Relaxed structures: Fm-3m SnF3(111) on R3m MoS2(0001)

2 cells of SnF3(111) on 8 of MoS2(0001), with [1-10] along [1-210]; the film is strained by +3.5% and +3.5% in the plane and −6.7% along its normal. The learned potential PET-MAD placed the film on the substrate, for up to three pairs of terminations. DFT then relaxed up to 6 Å on each side of the interface, with the rest of the substrate held and the rest of the film rigid, and the same atoms of each slab alone.

The interface (48 F, 32 Mo, 64 S and 16 Sn atoms), relaxed in r2SCAN+rVV10:
160
Lattice="6.3551 0 0 0 11.0074 0 0 0 56" pbc="T T F"
S 1.587 0.926 7.393
S 4.764 0.926 7.393
S 3.175 3.678 7.393
S 6.353 3.678 7.393
S 1.587 6.43 7.393
S 4.764 6.43 7.393
S 3.175 9.182 7.393
S 6.353 9.182 7.393
Mo 3.175 0.008 8.948
Mo 6.353 0.008 8.948
Mo 1.586 2.76 8.948
Mo 4.764 2.76 8.948
Mo 3.175 5.512 8.948
Mo 6.353 5.512 8.948
Mo 1.586 8.264 8.948
Mo 4.764 8.264 8.948
S 1.587 0.927 10.502
S 4.764 0.927 10.502
S 3.176 3.679 10.502
S 6.353 3.679 10.502
S 1.587 6.431 10.502
S 4.764 6.431 10.502
S 3.176 9.183 10.502
S 6.353 9.183 10.502
S 0 0 13.537
S 3.178 0 13.537
S 1.589 2.752 13.537
S 4.766 2.752 13.537
S 0 5.504 13.537
S 3.178 5.504 13.537
S 1.589 8.255 13.537
S 4.766 8.255 13.537
Mo 0 1.835 15.091
Mo 3.178 1.835 15.091
Mo 1.589 4.586 15.091
Mo 4.766 4.586 15.091
Mo 0 7.338 15.091
Mo 3.178 7.338 15.091
Mo 1.589 10.09 15.091
Mo 4.766 10.09 15.091
S 0 0 16.646
S 3.178 0 16.646
S 1.589 2.752 16.646
S 4.766 2.752 16.646
S 0 5.504 16.646
S 3.178 5.504 16.646
S 1.589 8.255 16.646
S 4.766 8.255 16.646
S 0 1.835 19.739
S 3.178 1.835 19.739
S 1.589 4.586 19.739
S 4.766 4.586 19.739
S 0 7.338 19.739
S 3.178 7.338 19.739
S 1.589 10.09 19.739
S 4.766 10.09 19.739
Mo 1.589 0.917 21.294
Mo 4.766 0.917 21.294
Mo 0 3.669 21.294
Mo 3.178 3.669 21.294
Mo 1.589 6.421 21.294
Mo 4.766 6.421 21.294
Mo 0 9.173 21.294
Mo 3.178 9.173 21.294
S 0 1.835 22.849
S 3.178 1.835 22.849
S 1.589 4.586 22.849
S 4.766 4.586 22.849
S 0 7.338 22.849
S 3.178 7.338 22.849
S 1.589 10.09 22.849
S 4.766 10.09 22.849
S 1.594 0.903 25.906
S 4.765 0.902 25.905
S 0.003 3.655 25.914
S 3.18 3.653 25.902
S 1.585 6.407 25.913
S 4.772 6.407 25.912
S 0.002 9.159 25.908
S 3.178 9.16 25.912
Mo 1.599 2.732 27.46
Mo 4.762 2.732 27.46
Mo 0.001 5.488 27.471
Mo 3.179 5.484 27.455
Mo 1.587 8.246 27.466
Mo 4.769 8.247 27.463
Mo 0.002 10.997 27.457
Mo 3.179 10.995 27.465
S 1.589 0.901 29.019
S 4.771 0.9 29.018
S 0.003 3.633 29.008
S 3.182 3.656 29.015
S 1.6 6.408 29.016
S 4.758 6.412 29.014
S 0 9.171 29.017
S 3.179 9.163 29.022
F 3.23 1.957 31.608
Sn 0.051 5.377 31.776
F 0.4 7.769 31.921
F 1.95 4.374 32.267
F 4.781 4.063 32.59
Sn 3.158 3.006 33.203
F 4.418 7.489 33.239
F 5.956 10.03 33.728
F 0.223 6.02 33.795
Sn 6.214 8.093 33.805
F 1.52 2.107 33.856
F 4.413 1.806 34.187
F 1.726 8.241 34.334
F 3.119 4.195 34.738
Sn 6.255 1.018 35.297
Sn 3.261 6.616 35.386
F 5.539 7.926 35.616
F 4.552 0.021 36.548
F 6.31 3.051 36.544
F 1.375 5.525 36.548
F 4.943 5.476 36.524
F 3.132 8.555 36.544
F 1.766 10.98 36.524
Sn 6.334 4.679 37.676
Sn 3.156 10.183 37.676
F 3.175 0.805 38.807
F 4.939 3.834 38.804
F 1.37 3.883 38.828
F 6.353 6.309 38.807
F 1.761 9.338 38.804
F 4.548 9.386 38.828
Sn 3.158 2.844 40.016
Sn 6.335 8.347 40.016
F 4.943 1.807 41.201
F 1.375 1.856 41.225
F 3.132 4.885 41.221
F 1.766 7.311 41.201
F 4.552 7.359 41.225
F 6.31 10.389 41.221
Sn 6.334 1.01 42.353
Sn 3.156 6.514 42.353
F 1.37 0.214 43.505
F 4.939 0.165 43.481
F 6.353 2.639 43.484
F 1.761 5.668 43.481
F 4.548 5.717 43.505
F 3.175 8.143 43.484
Sn 0.032 4.603 44.687
Sn 3.159 10.178 44.821
F 1.874 3.143 45.1
F 4.659 3.024 45.343
F 0.005 7.034 45.296
F 4.845 9.182 46.09
F 1.412 9.27 46.076
F 3.235 5.171 46.401
Sn 3.153 3.079 46.585
F 3.073 1.136 46.671
Sn 6.345 8.136 46.907
F 1.476 6.935 47.607
F 4.95 6.851 47.66
F 1.755 3.652 47.861
F 4.348 3.612 48.077
Sn 3.18 5.745 48.452
F 6.318 9.117 48.537

The strained slab of Fm-3m SnF3(111) alone (48 F and 16 Sn atoms), relaxed in r2SCAN+rVV10:
64
Lattice="6.3551 0 0 0 11.0074 0 0 0 30.24" pbc="T T F"
F 3.19 2.164 6.632
Sn 0.069 5.336 6.831
F 0.335 7.695 6.984
F 1.952 4.493 7.512
F 4.801 4.133 7.725
Sn 3.176 3.038 8.318
F 4.343 7.574 8.336
F 0.094 5.99 8.823
F 5.987 10.021 8.83
Sn 6.17 8.077 8.87
F 1.546 2.107 8.952
F 4.449 1.774 9.19
F 1.681 8.162 9.409
F 3.188 4.137 9.913
Sn 6.261 1.019 10.395
Sn 3.271 6.615 10.496
F 5.505 7.889 10.688
F 4.939 5.47 11.639
F 1.761 10.973 11.639
F 4.548 0.015 11.662
F 6.306 3.044 11.658
F 1.371 5.519 11.662
F 3.128 8.548 11.658
Sn 6.33 4.673 12.791
Sn 3.152 10.177 12.791
F 3.171 0.798 13.922
F 4.934 3.828 13.918
F 1.366 3.876 13.943
F 6.348 6.302 13.922
F 1.757 9.331 13.918
F 4.543 9.38 13.943
Sn 3.153 2.837 15.13
Sn 6.331 8.341 15.13
F 1.371 1.849 16.339
F 4.939 1.8 16.316
F 3.128 4.879 16.336
F 1.761 7.304 16.316
F 4.548 7.353 16.339
F 6.306 10.383 16.336
Sn 6.33 1.004 17.468
Sn 3.152 6.508 17.468
F 1.366 0.207 18.62
F 4.934 0.159 18.595
F 6.348 2.633 18.599
F 1.757 5.662 18.595
F 4.543 5.711 18.62
F 3.171 8.137 18.599
Sn 0.027 4.597 19.802
Sn 3.155 10.171 19.935
F 1.869 3.137 20.215
F 0.001 7.027 20.41
F 4.655 3.017 20.457
F 4.841 9.176 21.205
F 1.407 9.264 21.19
F 3.231 5.165 21.516
Sn 3.149 3.073 21.699
F 3.069 1.129 21.785
Sn 6.34 8.129 22.022
F 1.472 6.929 22.721
F 4.946 6.845 22.775
F 1.75 3.645 22.975
F 4.344 3.605 23.191
Sn 3.176 5.738 23.567
F 6.313 9.111 23.652
